Relaxed point defects in MgSc2O4 (Fd-3m)

Each is one defect in a periodic cell, named by the atoms that it adds and removes. Nearby atoms may have rearranged, and its site needn't be the most stable one. Unless it was free, the lattice is the bulk crystal's, which may come from another functional.

One O vacancy (Mg26O103Sc52, charge +2), loosely relaxed in r2SCAN:
181
Lattice="13.1187 4.3729 0 4.3729 0 13.1187 0 -13.1187 4.3729" pbc="T T T"
Mg 9.843 1.101 1.101
O 2.116 -2.244 2.112
O 10.864 -2.243 2.12
O 13.196 0.079 2.109
O 4.438 0.157 2.14
Sc 2.201 -4.349 2.175
Sc 8.761 -2.189 2.2
Sc 6.593 -0.047 2.173
Sc 13.11 2.163 2.212
O 4.302 -4.438 2.262
O 6.634 -2.109 2.261
O 8.673 -0.07 2.258
O 11.002 2.264 2.279
Mg 7.654 -5.45 3.283
Mg 3.283 -1.065 3.284
Mg 12.024 -1.08 3.285
O 6.646 -8.826 4.306
Sc 2.17 -6.518 4.323
O 4.286 -6.476 4.307
O 13.026 -6.479 4.284
O 2.255 -4.437 4.292
O 11.026 -4.43 4.32
O 8.675 -2.098 4.305
O 6.633 -0.059 4.287
O 13.066 2.286 4.309
Sc 8.758 -8.743 4.37
O 8.816 -6.63 4.447
Sc 10.902 -6.527 4.368
Sc 4.377 -4.355 4.375
Sc 13.143 -4.384 4.396
O 6.486 -4.287 4.449
O 13.194 -2.265 4.446
O 4.448 -2.239 4.449
Sc 6.567 -2.177 4.383
Sc 8.753 0.016 4.375
O 2.141 0.156 4.445
Sc 10.947 2.202 4.396
O 4.443 -10.971 4.524
O 2.141 -8.674 4.524
O 10.918 -8.659 4.454
O 10.865 0.09 4.457
O 8.838 2.129 4.458
Mg 0.619 -12.496 4.99
Mg 5.481 -7.634 5.447
Mg 9.832 -3.27 5.469
Mg 5.477 1.081 5.483
Mg 14.211 1.096 5.467
O 6.571 -10.988 6.496
O 8.827 -8.659 6.483
O 10.865 -6.621 6.487
O 2.123 -6.541 6.494
O 4.455 -4.274 6.487
O 13.27 -4.3 6.511
O 6.491 -2.245 6.489
Sc 13.064 -2.147 6.54
O 8.814 0.086 6.487
O 10.857 2.124 6.499
Sc 4.627 -10.885 6.602
O 4.278 -8.835 6.636
O 13.029 -8.832 6.635
Sc 10.909 -8.741 6.585
Sc 2.229 -8.484 6.6
O 6.631 -6.48 6.635
Sc 8.748 -6.542 6.565
Sc 6.566 -4.363 6.561
O 8.674 -4.438 6.637
Sc 4.391 -2.17 6.562
O 2.262 -2.111 6.63
O 11.001 -2.107 6.633
O 4.285 -0.057 6.649
O 13.037 -0.068 6.628
Sc 10.915 0.021 6.573
Sc 15.288 4.328 6.598
Mg 7.711 -9.806 7.684
Mg 12.045 -5.456 7.655
Mg 3.313 -5.401 7.676
Mg 7.661 -1.088 7.656
O 2.262 -8.837 8.649
O 4.276 -10.85 8.652
O 11.024 -8.793 8.683
Sc 13.142 -8.717 8.729
Sc 6.57 -6.541 8.749
O 8.671 -6.482 8.676
O 6.635 -4.441 8.674
O 4.301 -2.103 8.682
O 13.05 -2.111 8.655
O 11.007 -0.071 8.676
Sc 13.115 0.002 8.745
Sc 15.31 2.171 8.746
Sc 4.397 -8.716 8.772
O 6.481 -8.672 8.814
O 4.439 -6.632 8.813
O 13.267 -6.602 8.813
Sc 8.752 -4.362 8.752
O 10.868 -4.296 8.822
O 8.827 -2.25 8.829
Sc 10.935 -2.183 8.754
Sc 4.369 0.003 8.76
O 6.482 0.08 8.816
O 15.23 0.078 8.823
O 13.193 2.117 8.809
Sc 2.225 -10.884 9.002
Mg 9.836 -7.643 9.847
Mg 5.48 -3.27 9.842
Mg 9.84 1.097 9.834
Mg 14.191 -3.266 9.85
O 13.194 -8.666 10.85
O 15.213 2.098 10.84
Sc 8.743 -10.919 10.938
O 4.438 -8.669 10.855
Sc 6.57 -8.732 10.945
O 6.484 -6.623 10.858
O 15.24 -6.617 10.946
Sc 4.378 -6.539 10.943
Sc 10.936 -4.359 10.936
O 8.828 -4.287 10.866
O 10.873 -2.254 10.861
Sc 8.767 -2.173 10.942
Sc 6.588 0.002 10.9
Sc 15.29 -0.012 10.932
O 4.455 0.087 10.919
O 13.184 0.077 10.855
Sc 13.118 2.193 10.908
O 6.627 -10.847 11.006
O 8.669 -8.807 11.011
Sc 13.065 -6.571 10.969
O 11.002 -6.481 11.012
O 13.054 -4.458 11.01
O 4.295 -4.432 11.005
O 6.654 -2.109 11.001
O 15.379 -2.116 11.007
O 8.684 -0.052 11.026
O 11.002 2.267 11.004
Mg 12.02 -9.828 12.031
Mg 7.658 -5.46 12.023
Mg 12.028 -1.09 12.031
Mg 16.344 3.231 11.972
Mg 3.305 -9.801 12.086
O 8.672 -10.851 13.049
O 6.628 -8.809 13.046
O 4.302 -6.463 13.044
O 13.038 -6.483 13.049
O 11.013 -4.437 13.049
O 6.634 -0.085 13.022
O 15.382 -0.055 13.043
O 13.055 2.264 13.035
Sc 6.568 -10.92 13.121
O 15.376 -8.821 13.058
Sc 8.748 -8.74 13.129
Sc 10.917 -6.54 13.138
Sc 4.366 -4.353 13.113
Sc 13.127 -4.364 13.128
Sc 6.583 -2.205 13.107
Sc 15.305 -2.171 13.127
O 8.682 -2.087 13.063
Sc 8.729 0.029 13.141
Sc 10.968 2.177 13.07
O 4.452 -11.002 13.202
O 10.859 -8.658 13.201
O 8.815 -6.625 13.201
O 6.483 -4.291 13.187
O 15.242 -4.279 13.213
O 13.196 -2.253 13.2
O 4.453 -2.193 13.2
O 10.849 0.083 13.196
Mg 5.468 -7.634 14.209
Mg 14.212 -7.636 14.22
Mg 9.844 -3.278 14.213
O 6.492 -10.997 15.237
O 8.823 -8.665 15.245
O 10.858 -6.622 15.243
O 13.205 -4.291 15.242
Sc 4.374 -10.901 15.284
Sc 10.937 -8.727 15.307
Sc 8.751 -6.552 15.312
Sc 15.32 -4.349 15.321
O 4.321 -8.802 15.397
O 13.055 -8.814 15.385
O 6.632 -6.475 15.378
O 15.38 -6.462 15.376
Mg 7.658 -9.83 16.419
